Relaxed structures from a DFT study of interstitial H in amorphous In-Ga-Zn oxide (In:Ga:Zn = 3:1:2)

They can include metastable forms and reference structures, such as a clean host or a free molecule. Learned potentials proposed many of the starting structures, and made any amorphous part.

A periodic cell (Ga12HIn36O96Zn24, charge +1), relaxed in HSE06:
169
Lattice="13.0442 0 0 0 13.0442 0 0 0 13.0442" pbc="T T T"
O 11.745 9.977 0.105
O 3.361 0.073 0.152
O 5.946 1.484 0.185
O 8.916 9.649 0.206
In 2.249 11.343 0.547
O 8.866 1.761 0.657
O 1.228 8.001 0.742
Ga 12.202 1.392 0.792
In 7.555 0.168 0.872
O 0.925 1.716 0.903
O 9.667 4.259 0.988
O 8.245 6.891 1.053
In 10.261 11.216 1.066
O 11.731 12.742 1.236
O 6.325 4.404 1.266
O 3.699 5.681 1.286
Ga 7.961 8.641 1.405
O 6.109 8.999 1.431
O 3.493 2.45 1.553
O 4.218 11.274 1.59
Zn 5.281 7.086 1.654
In 10.115 6.131 1.802
In 12.772 9.061 1.798
In 4.519 0.541 1.86
Ga 9.598 2.751 2.009
Zn 4.451 4.034 2.116
O 8.669 11.979 2.11
In 2.242 6.953 2.226
O 11.398 2.351 2.271
O 1.189 11.043 2.32
O 11.198 7.777 2.519
O 6.364 0.358 2.701
In 1.893 1.86 2.788
O 11.362 10.406 2.78
O 3.862 8.079 2.915
In 4.693 9.952 3.015
O 11.673 5.23 3.141
O 8.479 9.077 3.103
In 12.445 12.124 3.097
In 7.153 4.831 3.19
O 0.975 3.581 3.402
O 8.444 2.751 3.47
Ga 12.182 3.544 3.471
O 5.978 6.605 3.492
O 0.832 8.074 3.457
O 8.877 5.815 3.603
O 5.559 3.515 3.693
O 0.742 0.461 3.826
O 3.418 0.625 3.764
O 2.802 5.679 3.876
In 7.903 11.475 3.905
Zn 2.28 12.033 3.871
Zn 10.287 9.223 3.953
In 12.291 6.888 4.186
In 6.635 1.655 4.3
H 8.659 3.203 4.33
In 7.045 8.202 4.333
O 6.261 10.264 4.296
O 3.37 10.514 4.528
Zn 1.844 9.232 4.721
Ga 1.75 4.511 4.803
O 11.367 12.717 4.767
In 4.108 6.974 4.904
O 7.77 0.095 5.132
O 11.942 2.991 5.212
O 11.48 8.419 5.349
O 9.232 10.522 5.287
Zn 4.788 3.922 5.441
O 2.885 3.325 5.603
O 7.778 4.079 5.579
Zn 8.861 5.754 5.561
In 12.568 1.091 5.679
O 0.409 5.522 5.678
O 0.943 10.744 5.706
O 2.579 7.957 5.942
O 5.422 8.317 5.881
O 5.495 2.094 6.04
O 8.042 7.621 6.003
In 3.408 1.337 6.129
In 4.622 10.277 6.272
O 4.914 5.604 6.412
In 10.363 12.062 6.402
O 1.348 0.639 6.529
Zn 12.009 4.379 6.566
Zn 12.63 9.66 6.583
O 10.497 5.704 6.677
O 3.607 12.207 6.712
Zn 1.253 6.941 6.893
Ga 1.73 11.89 6.9
Zn 7.404 12.606 6.941
In 8.26 9.641 6.992
Zn 11.017 7.541 7.111
O 6.406 10.986 7.168
O 11.125 0.81 7.307
In 7.12 3.144 7.286
In 6.364 7.055 7.416
O 12.863 8.038 7.664
O 11.858 11.105 7.673
O 7.87 1.224 7.782
O 9.067 11.463 7.899
Zn 10.05 2.153 8.08
O 9.812 8.663 8.076
Zn 4.038 5.354 8.182
O 3.566 1.517 8.28
O 8.09 6.112 8.261
O 4.062 9.779 8.312
O 11.449 3.8 8.359
Ga 9.892 5.09 8.386
O 2.287 6.419 8.425
O 8.821 3.586 8.572
O 7.165 8.714 8.595
Zn 3.709 12.709 8.642
O 1.585 11.835 8.743
O 5.972 4.057 8.771
Zn 3.308 8.056 8.827
Zn 12.597 12.637 8.803
O 4.994 6.948 9.091
O 3.09 4.015 9.225
In 5.875 10.367 9.23
In 10.498 10.365 9.178
O 0.075 1.329 9.36
Ga 8.682 7.65 9.411
In 1.946 2.131 9.476
O 10.268 6.45 9.628
Zn 0.099 8.128 9.587
In 7.74 0.675 9.739
Zn 7.396 4.931 9.819
In 4.703 2.955 9.999
O 7.28 11.763 9.975
In 12.121 2.881 10.248
In 1.695 5.361 10.178
O 1.908 8.75 10.172
O 4.288 11.808 10.221
In 2.458 10.721 10.365
O 11.359 12.059 10.382
O 6.023 1.441 10.452
O 9.466 1.5 10.497
O 12.989 6.416 10.527
O 11.88 9.332 10.464
O 9.156 9.29 10.559
O 0.94 3.523 10.762
O 7.673 6.689 10.782
Zn 5.895 7.532 10.762
O 3.274 1.662 11.066
Ga 11.327 5.945 11.09
O 10.872 4.181 11.177
O 6.107 9.461 11.199
Ga 10.459 0.23 11.431
Zn 12.539 10.852 11.544
O 2.829 6.35 11.592
In 7.925 10.691 11.617
In 4.887 0.221 11.693
O 7.596 4.026 11.765
O 1.196 11.562 11.81
O 4.783 3.966 11.922
In 10.511 8.67 12.048
Zn 2.129 8.11 12.069
O 11.439 1.645 12.171
In 9.445 3.123 12.164
O 3.225 9.828 12.389
O 9.283 12.233 12.393
Ga 4.166 5.589 12.519
Zn 7.458 5.96 12.632
O 5.561 6.793 12.642
O 10.809 6.771 12.642
O 6.371 11.861 12.711
Zn 2.474 1.873 12.805
Ga 6.245 3.269 12.857
In 5.167 10.127 12.961

A periodic cell (Ga12HIn36O96Zn24, charge -1), relaxed in r2SCAN:
169
Lattice="13.0442 0 0 0 13.0442 0 0 0 13.0442" pbc="T T T"
O 11.758 10.03 0.064
O 3.374 0.069 0.155
O 5.939 1.488 0.237
O 8.913 9.681 0.199
In 2.225 11.366 0.533
O 8.916 1.727 0.558
O 1.199 7.989 0.718
Ga 12.227 1.456 0.804
In 7.562 0.18 0.867
O 0.957 1.753 0.967
O 9.566 4.288 0.961
O 8.223 6.937 1.014
In 10.268 11.259 1.035
O 6.345 4.473 1.239
O 11.742 12.788 1.194
O 3.63 5.611 1.323
Ga 7.935 8.677 1.384
O 6.075 8.97 1.433
O 3.516 2.425 1.586
O 4.185 11.221 1.591
Zn 5.256 7.004 1.681
In 10.07 6.166 1.766
In 12.79 9.154 1.779
In 4.525 0.494 1.902
Ga 9.52 2.752 1.984
Zn 4.5 4.012 2.122
O 8.698 12.017 2.114
O 11.35 2.384 2.241
In 2.152 6.909 2.253
O 1.134 11.067 2.291
O 11.142 7.873 2.449
O 6.388 0.232 2.743
O 11.336 10.48 2.766
In 1.953 1.935 2.918
O 3.827 7.997 2.896
In 4.665 9.873 3.016
O 11.558 5.263 3.055
O 8.418 9.168 3.082
In 12.409 12.211 3.091
O 8.351 2.836 3.344
In 7.255 4.726 3.311
O 0.798 8.185 3.414
O 0.86 3.599 3.488
Ga 12.062 3.593 3.494
O 5.918 6.492 3.496
O 5.58 3.433 3.638
O 8.774 6.121 3.659
O 3.416 0.475 3.753
O 0.741 0.493 3.858
Zn 10.213 9.366 3.942
In 7.793 11.47 3.859
Zn 2.219 11.951 3.87
O 2.614 5.685 3.968
In 12.151 7.028 4.108
In 6.83 1.677 4.243
In 7.117 8.026 4.279
O 6.204 10.207 4.342
O 3.321 10.426 4.522
Zn 1.789 9.17 4.796
O 11.329 12.803 4.76
Ga 1.765 4.361 4.939
In 4.043 6.921 4.91
O 7.882 0.079 5.146
O 3.041 3.038 5.11
O 11.795 3.036 5.239
O 11.34 8.607 5.345
O 9.162 10.578 5.271
Zn 4.87 3.873 5.382
H 12.933 6.298 5.476
Zn 8.903 5.787 5.601
In 12.567 1.163 5.679
O 7.5 4.411 5.651
O 0.918 10.785 5.663
O 5.408 8.232 5.867
O 5.611 2.046 6.011
O 8.052 7.659 6.048
O 2.514 7.894 6.011
In 3.512 1.24 6.053
In 4.641 10.235 6.22
O 4.781 5.518 6.405
In 10.267 12.133 6.355
O 0.963 4.746 6.526
Zn 12.576 9.688 6.528
O 1.348 0.679 6.558
Zn 12.116 4.332 6.694
O 10.524 5.68 6.722
O 3.603 12.179 6.679
Zn 1.186 6.744 6.877
Ga 1.699 11.915 6.883
Zn 7.346 12.639 6.928
Zn 11 7.56 7.041
In 8.238 9.648 6.977
O 6.382 11.012 7.165
O 11.125 0.821 7.35
In 7.103 3.178 7.266
In 6.347 7.005 7.399
O 12.852 8.035 7.603
O 11.834 11.144 7.627
O 7.873 1.237 7.765
O 9.04 11.483 7.913
Zn 10.052 2.166 8.148
O 9.8 8.653 8.076
O 3.624 1.513 8.244
Zn 3.949 5.366 8.165
O 8.079 6.127 8.296
O 4.037 9.779 8.277
Ga 9.879 5.1 8.415
O 11.404 3.78 8.453
O 2.257 6.474 8.492
O 8.787 3.598 8.565
O 7.134 8.718 8.595
Zn 3.685 12.696 8.621
O 1.616 11.862 8.728
Zn 12.489 12.712 8.7
O 5.954 4.076 8.782
Zn 3.268 8.084 8.758
O 4.968 6.938 9.077
In 10.491 10.376 9.142
O 3.073 4.003 9.218
In 5.846 10.363 9.22
O 0.08 1.317 9.361
In 1.953 2.12 9.421
Ga 8.65 7.666 9.428
Zn 0.089 8.126 9.515
In 7.757 0.678 9.725
O 10.23 6.457 9.675
Zn 7.354 4.956 9.836
In 4.702 2.953 10
O 7.239 11.777 9.979
In 1.66 5.346 10.176
O 1.866 8.761 10.164
O 4.291 11.805 10.204
In 12.129 2.858 10.304
O 11.344 12.081 10.347
O 9.511 1.529 10.444
O 11.883 9.342 10.431
In 2.437 10.729 10.352
O 6.063 1.468 10.504
O 12.97 6.444 10.523
O 9.14 9.298 10.552
O 0.963 3.494 10.802
O 7.628 6.704 10.821
Zn 5.835 7.509 10.759
O 3.268 1.643 11.061
Ga 11.318 5.966 11.109
O 10.907 4.201 11.248
O 6.08 9.443 11.198
Ga 10.474 0.253 11.428
Zn 12.545 10.882 11.478
O 2.78 6.338 11.612
In 7.902 10.692 11.609
In 4.893 0.214 11.693
O 7.54 4.028 11.73
O 1.178 11.626 11.789
O 4.733 3.945 11.947
Zn 2.076 8.105 12.046
In 10.517 8.693 12.038
O 11.496 1.646 12.145
In 9.408 3.168 12.14
O 3.179 9.833 12.359
O 9.272 12.248 12.352
Ga 4.099 5.564 12.552
Zn 7.371 5.931 12.681
O 5.484 6.795 12.658
O 10.814 6.796 12.665
O 6.356 11.848 12.726
Zn 2.479 1.869 12.829
Ga 6.22 3.275 12.879
In 5.129 10.101 12.96

A periodic cell (Ga12HIn36O96Zn24, charge -1), relaxed in HSE06:
169
Lattice="13.0442 0 0 0 13.0442 0 0 0 13.0442" pbc="T T T"
O 11.737 10.019 0.07
O 3.374 0.066 0.162
O 5.936 1.496 0.215
O 8.899 9.665 0.197
In 2.242 11.352 0.536
O 8.914 1.712 0.558
O 1.217 8.003 0.74
Ga 12.196 1.446 0.796
In 7.543 0.188 0.873
O 0.927 1.743 0.942
O 9.582 4.265 0.95
O 8.251 6.922 1.015
In 10.246 11.247 1.035
O 6.332 4.469 1.249
O 11.706 12.786 1.204
O 3.643 5.639 1.336
Ga 7.94 8.654 1.395
O 6.077 8.969 1.429
O 3.495 2.435 1.577
O 4.194 11.22 1.585
Zn 5.274 7.003 1.696
In 10.097 6.133 1.766
In 12.778 9.138 1.772
In 4.516 0.518 1.894
Ga 9.517 2.741 1.984
Zn 4.488 4.014 2.136
O 8.653 11.982 2.094
O 11.351 2.386 2.238
In 2.165 6.927 2.27
O 1.134 11.067 2.274
O 11.144 7.862 2.446
O 6.368 0.277 2.725
O 11.326 10.47 2.75
In 1.912 1.892 2.859
O 11.699 5.27 2.942
O 3.838 8.001 2.933
In 4.645 9.883 3.01
O 8.41 9.123 3.097
In 12.397 12.189 3.075
O 8.33 2.815 3.322
In 7.264 4.725 3.287
O 0.796 8.187 3.414
O 0.899 3.537 3.536
Ga 12.098 3.603 3.467
O 5.972 6.522 3.504
O 5.584 3.46 3.648
O 8.881 5.96 3.631
O 3.382 0.505 3.71
O 0.715 0.471 3.831
Zn 10.208 9.349 3.94
In 7.802 11.487 3.867
Zn 2.216 11.965 3.863
O 2.615 5.692 3.976
In 12.161 7.027 4.086
In 6.813 1.696 4.242
In 7.034 8.123 4.312
O 6.196 10.239 4.308
O 3.33 10.447 4.526
Zn 1.797 9.181 4.795
O 11.339 12.769 4.761
In 4.029 6.931 4.934
Ga 1.792 4.356 4.958
O 7.847 0.09 5.126
O 11.795 3.03 5.204
O 3.1 3.106 5.246
O 11.351 8.614 5.341
O 9.149 10.583 5.27
Zn 4.937 3.908 5.417
H 12.801 6.234 5.472
In 12.553 1.16 5.644
Zn 8.869 5.763 5.584
O 7.471 4.372 5.664
O 0.932 10.775 5.691
O 5.383 8.274 5.865
O 5.625 2.04 6.024
O 8.025 7.665 6.02
O 2.497 7.887 6.003
In 3.507 1.283 6.099
In 4.643 10.278 6.227
O 4.812 5.575 6.429
In 10.312 12.09 6.363
O 1.328 0.68 6.526
O 0.934 4.78 6.504
Zn 12.589 9.675 6.543
Zn 12.092 4.33 6.666
O 10.493 5.67 6.721
O 3.602 12.216 6.668
Zn 1.192 6.745 6.905
Ga 1.702 11.933 6.883
Zn 7.385 12.637 6.918
Zn 11.003 7.546 7.018
In 8.255 9.643 6.98
O 6.395 11.016 7.157
O 11.13 0.807 7.331
In 7.103 3.161 7.288
In 6.344 7.032 7.398
O 12.848 8.022 7.613
O 11.842 11.132 7.644
O 7.9 1.232 7.786
O 9.065 11.46 7.897
Zn 10.031 2.151 8.135
O 9.805 8.644 8.072
Zn 3.97 5.382 8.194
O 3.588 1.518 8.265
O 8.062 6.138 8.283
O 4.064 9.797 8.269
O 11.381 3.749 8.434
Ga 9.872 5.089 8.406
O 2.274 6.482 8.515
O 8.77 3.605 8.578
O 7.145 8.73 8.585
Zn 3.657 12.697 8.632
O 1.652 11.864 8.726
Zn 12.449 12.747 8.699
O 5.95 4.054 8.794
Zn 3.283 8.101 8.774
O 4.982 6.966 9.081
In 10.498 10.357 9.146
O 3.081 4.015 9.242
In 5.862 10.372 9.213
O 0.086 1.333 9.37
In 1.949 2.144 9.444
Ga 8.655 7.656 9.414
Zn 0.094 8.126 9.529
In 7.733 0.679 9.739
O 10.22 6.434 9.668
Zn 7.362 4.952 9.823
In 4.695 2.962 10.023
O 7.261 11.77 9.97
In 1.671 5.363 10.19
O 1.879 8.778 10.174
O 4.287 11.808 10.216
In 12.126 2.871 10.291
O 11.335 12.08 10.345
O 11.877 9.34 10.439
In 2.441 10.739 10.366
O 6.025 1.444 10.476
O 9.477 1.512 10.462
O 12.964 6.428 10.508
O 9.147 9.296 10.551
O 0.948 3.519 10.78
O 7.637 6.7 10.808
Zn 5.858 7.524 10.767
O 3.26 1.653 11.068
Ga 11.315 5.955 11.1
O 10.897 4.189 11.238
O 6.089 9.463 11.195
Ga 10.458 0.246 11.426
Zn 12.527 10.885 11.492
O 2.778 6.334 11.637
In 7.909 10.691 11.605
In 4.88 0.216 11.695
O 7.546 4.019 11.742
O 1.181 11.586 11.806
O 4.736 3.955 11.956
In 10.506 8.69 12.039
O 11.485 1.635 12.134
In 9.408 3.157 12.145
Zn 2.101 8.115 12.062
O 3.209 9.838 12.37
O 9.281 12.224 12.351
Ga 4.11 5.574 12.567
O 10.819 6.8 12.644
Zn 7.391 5.939 12.67
O 5.498 6.791 12.654
O 6.359 11.861 12.713
Zn 2.476 1.871 12.832
Ga 6.22 3.286 12.886
In 5.153 10.113 12.963

A periodic cell (Ga12HIn36O96Zn24, charge -1), relaxed in r2SCAN:
169
Lattice="13.0442 0 0 0 13.0442 0 0 0 13.0442" pbc="T T T"
O 11.764 9.98 0.089
O 3.349 0.101 0.157
O 5.943 1.423 0.201
O 8.95 9.642 0.225
H 4.008 8.271 0.523
In 2.163 11.428 0.5
O 8.882 1.698 0.597
O 1.239 8.047 0.714
Ga 12.185 1.411 0.791
In 7.546 0.108 0.865
O 0.918 1.736 0.879
O 9.658 4.238 0.984
O 8.324 6.906 1.01
In 10.279 11.215 1.047
O 11.749 12.742 1.208
O 6.383 4.359 1.283
O 3.71 5.643 1.296
Ga 8.025 8.629 1.444
O 3.502 2.446 1.544
Zn 5.242 7.138 1.621
O 6.208 9.002 1.554
O 4.128 11.25 1.612
In 10.108 6.107 1.846
In 12.791 9.081 1.803
In 4.522 0.509 1.881
Ga 9.489 2.715 2.021
Zn 4.494 4.035 2.125
O 8.722 11.995 2.129
In 2.3 7.016 2.188
O 11.341 2.331 2.266
O 1.151 11.061 2.309
O 11.228 7.766 2.524
O 6.365 0.229 2.731
In 1.894 1.884 2.775
O 11.353 10.406 2.791
In 4.72 9.963 3.041
O 3.837 8.106 3.096
O 8.527 9.107 3.142
In 12.418 12.143 3.107
O 11.593 5.2 3.216
In 7.21 4.708 3.325
O 8.322 2.809 3.383
O 0.917 3.578 3.406
O 5.937 6.519 3.447
Ga 12.113 3.501 3.494
O 0.848 8.093 3.461
O 8.798 6.026 3.646
O 5.498 3.438 3.686
O 0.735 0.479 3.821
O 3.406 0.62 3.794
O 2.751 5.695 3.861
In 7.909 11.396 3.889
Zn 2.255 12.02 3.853
Zn 10.316 9.213 3.989
In 6.783 1.642 4.246
In 12.319 6.875 4.195
In 7.085 8.062 4.281
O 6.275 10.202 4.369
O 3.361 10.542 4.544
Zn 1.86 9.23 4.722
Ga 1.744 4.501 4.79
O 11.344 12.752 4.773
In 4.082 6.946 4.93
O 7.876 0.036 5.138
O 11.929 2.983 5.254
O 9.26 10.498 5.314
Zn 4.848 3.914 5.437
O 11.505 8.418 5.365
O 2.902 3.322 5.573
Zn 8.866 5.793 5.588
In 12.588 1.085 5.704
O 7.462 4.41 5.663
O 0.414 5.526 5.696
O 0.936 10.772 5.686
O 5.438 8.253 5.901
In 3.456 1.321 6.038
O 5.567 2.043 6.005
O 8.053 7.651 6.035
O 2.572 7.991 5.999
In 4.61 10.207 6.274
O 4.829 5.572 6.449
In 10.278 12.098 6.387
O 1.39 0.66 6.527
Zn 12.028 4.391 6.582
Zn 12.633 9.681 6.586
O 10.507 5.714 6.676
O 3.633 12.194 6.729
Zn 1.246 6.953 6.918
Ga 1.753 11.901 6.897
Zn 7.326 12.608 6.913
In 8.211 9.638 6.992
Zn 11.018 7.558 7.13
O 6.362 10.988 7.2
O 11.136 0.794 7.347
In 7.109 3.154 7.265
In 6.365 6.984 7.409
O 11.787 11.095 7.636
O 12.859 8.055 7.685
O 7.833 1.211 7.755
O 9.002 11.495 7.93
Zn 10.078 2.139 8.115
O 9.787 8.663 8.079
O 3.631 1.551 8.223
Zn 4.003 5.323 8.201
O 8.106 6.093 8.29
O 4.021 9.733 8.306
O 11.486 3.824 8.373
Ga 9.903 5.094 8.387
O 8.851 3.565 8.499
O 2.265 6.394 8.451
O 7.139 8.681 8.611
Zn 3.93 12.778 8.579
O 1.44 11.807 8.702
O 5.99 4.042 8.81
Zn 12.546 12.632 8.759
Zn 3.292 8.025 8.861
O 4.99 6.9 9.112
In 10.455 10.372 9.177
O 0.075 1.326 9.311
O 3.095 3.987 9.261
In 5.827 10.303 9.262
In 1.967 2.089 9.442
Ga 8.678 7.645 9.426
O 10.301 6.469 9.612
Zn 0.12 8.12 9.612
In 7.759 0.587 9.701
Zn 7.393 4.927 9.851
In 4.73 2.91 10.023
O 7.232 11.701 10.026
O 4.294 11.812 10.137
In 1.709 5.336 10.23
O 1.904 8.754 10.177
In 12.141 2.865 10.259
In 2.378 10.796 10.297
O 9.483 1.483 10.428
O 11.324 12.059 10.351
O 6.037 1.359 10.451
O 12.995 6.388 10.515
O 11.869 9.325 10.453
O 9.131 9.27 10.577
O 0.971 3.47 10.822
O 7.73 6.659 10.813
Zn 5.912 7.439 10.78
O 3.284 1.595 11.034
O 10.852 4.175 11.144
Ga 11.33 5.937 11.083
O 6.052 9.373 11.229
Ga 10.435 0.218 11.422
Zn 12.531 10.85 11.509
O 2.881 6.372 11.594
In 4.904 0.117 11.707
O 7.582 3.97 11.746
In 7.849 10.618 11.674
O 1.094 11.738 11.752
O 4.75 3.885 11.966
O 11.431 1.641 12.15
Zn 2.294 8.192 12.11
In 10.516 8.645 12.054
In 9.451 3.101 12.163
O 3.124 10.08 12.201
O 9.247 12.215 12.372
Ga 4.19 5.555 12.534
O 5.669 6.647 12.617
Zn 7.501 5.86 12.691
O 10.855 6.745 12.654
Zn 2.489 1.887 12.776
O 6.299 11.735 12.781
Ga 6.247 3.222 12.895
In 5.026 9.898 13.022

A periodic cell (Ga12HIn36O96Zn24, charge -1), relaxed in HSE06:
169
Lattice="13.0442 0 0 0 13.0442 0 0 0 13.0442" pbc="T T T"
O 11.742 9.972 0.097
O 3.357 0.094 0.157
O 5.946 1.437 0.178
O 8.938 9.638 0.22
In 2.186 11.418 0.503
O 8.876 1.695 0.607
H 4.004 8.291 0.551
O 1.237 8.046 0.724
Ga 12.166 1.405 0.802
In 7.532 0.118 0.873
O 0.898 1.728 0.883
O 9.667 4.229 0.987
O 8.34 6.905 1.015
In 10.261 11.208 1.054
O 11.719 12.741 1.226
O 6.371 4.36 1.289
O 3.712 5.659 1.299
Ga 8.028 8.626 1.448
O 3.484 2.445 1.544
O 6.213 9.005 1.544
Zn 5.26 7.138 1.627
O 4.144 11.248 1.612
In 12.766 9.045 1.785
In 4.51 0.525 1.873
In 10.099 6.086 1.87
Ga 9.478 2.715 2.028
Zn 4.485 4.033 2.12
O 8.68 11.959 2.118
In 2.318 7.039 2.188
O 11.332 2.337 2.271
O 1.174 11.084 2.302
O 11.229 7.742 2.52
O 6.345 0.278 2.706
In 1.877 1.875 2.765
O 11.362 10.389 2.774
In 4.718 9.961 3.035
O 3.838 8.114 3.119
In 12.43 12.12 3.088
O 11.626 5.202 3.211
O 8.527 9.07 3.152
In 7.197 4.703 3.326
O 8.3 2.801 3.377
O 0.923 3.561 3.417
O 0.847 8.096 3.446
Ga 12.12 3.5 3.492
O 5.958 6.538 3.455
O 8.819 5.948 3.643
O 5.491 3.453 3.687
O 0.711 0.482 3.795
O 3.386 0.626 3.767
Zn 2.275 12.019 3.832
O 2.747 5.71 3.861
In 7.921 11.395 3.902
Zn 10.323 9.2 3.985
In 6.76 1.652 4.24
In 12.338 6.875 4.183
In 7.058 8.093 4.298
O 6.281 10.205 4.339
O 3.383 10.545 4.551
Zn 1.88 9.224 4.721
Ga 1.753 4.503 4.782
O 11.374 12.69 4.776
In 4.077 6.949 4.941
O 7.83 0.037 5.11
O 11.931 2.963 5.247
O 9.26 10.495 5.313
Zn 4.855 3.921 5.447
O 11.518 8.398 5.36
O 2.903 3.332 5.58
Zn 8.835 5.771 5.59
In 12.593 1.063 5.662
O 7.434 4.381 5.669
O 0.418 5.517 5.689
O 0.961 10.743 5.715
O 5.428 8.266 5.899
O 5.544 2.042 5.995
O 8.035 7.65 6.03
O 2.559 7.967 5.993
In 3.442 1.338 6.054
In 4.629 10.226 6.275
In 10.333 12.05 6.4
O 1.388 0.638 6.485
O 4.831 5.591 6.456
Zn 12.023 4.388 6.564
Zn 12.656 9.661 6.607
O 10.493 5.703 6.672
O 3.642 12.206 6.727
Zn 1.243 6.937 6.929
Ga 1.769 11.899 6.894
Zn 7.348 12.597 6.898
In 8.229 9.63 6.997
Zn 11.018 7.545 7.122
O 6.39 10.968 7.186
O 11.16 0.775 7.31
In 7.102 3.135 7.271
In 6.359 7.006 7.411
O 12.856 8.037 7.696
O 11.811 11.078 7.664
O 7.779 1.194 7.766
O 9.035 11.467 7.912
Zn 10.148 2.174 8.02
O 9.794 8.654 8.084
O 3.576 1.558 8.226
Zn 4.001 5.343 8.211
O 8.09 6.086 8.289
O 4.061 9.742 8.297
O 8.878 3.537 8.421
O 11.495 3.814 8.368
Ga 9.892 5.084 8.374
O 2.268 6.407 8.469
O 7.149 8.685 8.61
Zn 3.882 12.787 8.592
O 1.479 11.826 8.707
O 6.002 4.011 8.826
Zn 12.57 12.635 8.786
Zn 3.301 8.046 8.862
O 5 6.913 9.111
In 10.462 10.364 9.184
O 0.077 1.346 9.326
O 3.103 4.005 9.281
In 5.849 10.323 9.254
Ga 8.68 7.642 9.418
In 1.96 2.119 9.463
O 10.284 6.442 9.607
Zn 0.121 8.126 9.625
In 7.737 0.62 9.71
Zn 7.363 4.953 9.855
In 4.719 2.923 10.043
O 7.253 11.717 10.014
O 4.287 11.821 10.145
In 1.711 5.355 10.239
O 1.913 8.777 10.179
In 12.141 2.875 10.268
In 2.383 10.806 10.319
O 5.998 1.352 10.432
O 11.317 12.067 10.358
O 9.434 1.482 10.49
O 12.988 6.383 10.507
O 11.862 9.33 10.46
O 9.134 9.281 10.575
O 0.96 3.5 10.805
O 7.728 6.674 10.806
Zn 5.923 7.473 10.782
O 3.269 1.613 11.043
Ga 11.325 5.932 11.076
O 10.851 4.166 11.154
O 6.058 9.404 11.225
Ga 10.42 0.219 11.431
Zn 12.509 10.858 11.529
O 2.876 6.373 11.605
In 4.899 0.125 11.707
In 7.856 10.638 11.669
O 7.592 3.981 11.757
O 1.099 11.702 11.772
O 4.761 3.909 11.966
In 10.502 8.65 12.05
Zn 2.301 8.199 12.118
O 11.429 1.631 12.156
In 9.448 3.096 12.173
O 3.146 10.081 12.212
O 9.258 12.199 12.386
Ga 4.195 5.573 12.541
O 5.671 6.66 12.612
O 10.851 6.76 12.628
Zn 7.509 5.88 12.685
Zn 2.48 1.881 12.79
O 6.304 11.754 12.768
Ga 6.25 3.237 12.895
In 5.045 9.913 13.024
